Relaxed crystal structures

Rb16K16NaO8Cl15 (P2), relaxed in r2SCAN+rVV10:
{"group": "P2", "cell": {"a": 10.074, "b": 17.054, "c": 10.039, "beta": 90}, "sites": [["Na", "1a", 0, 0.3512, 0], ["Cl", "1a", 0, 0.6465, 0], ["Cl", "1b", 0, 0.3604, 0.5], ["Cl", "1b", 0, 0.643, 0.5], ["Cl", "1c", 0.5, 0.3566, 0], ["Cl", "1c", 0.5, 0.6457, 0], ["Cl", "1d", 0.5, 0.3607, 0.5], ["Cl", "1d", 0.5, 0.6474, 0.5], ["Cl", "2e", 0.2567, 0.1431, 0.2518], ["Cl", "2e", 0.2513, 0.143, 0.7426], ["Cl", "2e", 0.2501, 0.8555, 0.2519], ["Cl", "2e", 0.2521, 0.8556, 0.75], ["O", "1a", 0, 0.9949, 0], ["O", "1b", 0, -0.0006, 0.5], ["O", "1c", 0.5, -0.0004, 0], ["O", "1d", 0.5, 0, 0.5], ["O", "2e", 0.2523, 0.5026, 0.2511], ["O", "2e", 0.2522, 0.5027, 0.7488], ["Rb", "1a", 0, 0.1473, 0], ["Rb", "1a", 0, 0.8397, 0], ["Rb", "1b", 0, 0.1595, 0.5], ["Rb", "1b", 0, 0.8417, 0.5], ["Rb", "1c", 0.5, 0.1593, 0], ["Rb", "1c", 0.5, 0.8427, 0], ["Rb", "1d", 0.5, 0.157, 0.5], ["Rb", "1d", 0.5, 0.8433, 0.5], ["Rb", "2e", 0.2657, 0.3431, 0.2652], ["Rb", "2e", 0.2655, 0.3431, 0.7345], ["Rb", "2e", 0.2549, 0.6609, 0.2463], ["Rb", "2e", 0.2548, 0.6609, 0.7536], ["K", "2e", 0.2512, -0.0018, 0.0511], ["K", "2e", 0.9486, -0.0019, 0.2513], ["K", "2e", 0.75, 0.0011, 0.5472], ["K", "2e", 0.4521, 0.0013, 0.7499], ["K", "2e", 0.5, 0.5061, 0.2967], ["K", "2e", 0.2054, 0.5015, 0.4999], ["K", "2e", 0, 0.5148, 0.2254], ["K", "2e", 0.2988, 0.4994, -0.0001]]}

Rb16K15InO8Cl16 (Cm), relaxed in r2SCAN+rVV10:
{"group": "Cm", "cell": {"a": 15.216, "b": 17.486, "c": 13.859, "beta": 114.89}, "sites": [["In", "2a", 0.8274, 0, -0.0083], ["O", "2a", 0.9776, 0, 0.0187], ["O", "2a", 0.2404, 0, 0.8771], ["O", "2a", 0.4947, 0, 0.7497], ["O", "2a", 0.751, 0, 0.6182], ["O", "2a", 0.0031, 0, 0.5031], ["O", "2a", 0.2517, 0, 0.3765], ["O", "2a", 0.5068, 0, 0.2487], ["O", "2a", 0.7794, 0, 0.1175], ["K", "2a", 0.1364, 0, 0.9797], ["K", "2a", 0.3354, 0, 0.7619], ["K", "2a", 0.656, 0, 0.7334], ["K", "2a", 0.8342, 0, 0.496], ["K", "2a", 0.167, 0, 0.499], ["K", "2a", 0.3428, 0, 0.2613], ["K", "2a", 0.6567, 0, 0.2128], ["K", "2a", 0.0897, 0, 0.2148], ["K", "2a", 0.3996, 0, 0.0471], ["K", "2a", 0.5975, 0, 0.9462], ["K", "2a", 0.8945, 0, 0.7958], ["K", "2a", 0.0825, 0, 0.7051], ["K", "2a", 0.4089, 0, 0.5471], ["K", "2a", 0.5923, 0, 0.4514], ["K", "2a", 0.9191, 0, 0.2999], ["Rb", "4b", -0.0125, 0.1632, 0.0035], ["Rb", "4b", 0.2468, 0.1523, 0.8757], ["Rb", "4b", 0.4981, 0.1585, 0.7495], ["Rb", "4b", 0.75, 0.1579, 0.6199], ["Rb", "4b", 0.0033, 0.1577, 0.505], ["Rb", "4b", 0.2521, 0.1578, 0.375], ["Rb", "4b", 0.5062, 0.1553, 0.2528], ["Rb", "4b", 0.7598, 0.1633, 0.1159], ["Cl", "4b", 0.0095, 0.356, 0.0092], ["Cl", "4b", 0.2376, 0.3295, 0.8518], ["Cl", "4b", 0.4986, 0.353, 0.764], ["Cl", "4b", 0.7519, 0.3504, 0.6247], ["Cl", "4b", -0.0004, 0.3507, 0.4974], ["Cl", "4b", 0.2533, 0.3532, 0.3596], ["Cl", "4b", 0.5064, 0.344, 0.2599], ["Cl", "4b", 0.7436, 0.3564, 0.1216]]}

Rb12K12AgO6Cl11 (C2), relaxed in r2SCAN+rVV10:
{"group": "C2", "cell": {"a": 15.785, "b": 17.084, "c": 10, "beta": 108.46}, "sites": [["Ag", "2a", 0, 0.3553, 0], ["Cl", "2a", 0, 0.6484, 0], ["Cl", "2b", 0, 0.3534, 0.5], ["Cl", "2b", 0, 0.6446, 0.5], ["Cl", "4c", 0.3383, 0.3548, 0.1707], ["Cl", "4c", 0.3276, 0.6444, 0.1643], ["Cl", "4c", 0.335, 0.3543, 0.6667], ["Cl", "4c", 0.3335, 0.6454, 0.6642], ["O", "2a", 0, 0.9994, 0], ["O", "2b", 0, 0.0005, 0.5], ["O", "4c", 0.3317, 0.0002, 0.1672], ["O", "4c", 0.3327, 0.0003, 0.665], ["Rb", "2a", 0, 0.1544, 0], ["Rb", "2a", 0, 0.8415, 0], ["Rb", "2b", 0, 0.159, 0.5], ["Rb", "2b", 0, 0.842, 0.5], ["Rb", "4c", 0.3334, 0.159, 0.172], ["Rb", "4c", 0.3357, 0.1584, 0.6631], ["Rb", "4c", 0.3269, 0.8416, 0.1698], ["Rb", "4c", 0.3275, 0.8421, 0.6577], ["K", "4c", 0.0354, -0.0009, 0.2683], ["K", "4c", 0.297, 0.0008, 0.3986], ["K", "4c", 0.3607, 0.0108, 0.9305], ["K", "4c", 0.166, -0.0007, 0.0279], ["K", "4c", 0.1661, 0.0007, 0.6354], ["K", "4c", 0.4995, -0.0032, 0.3011]]}
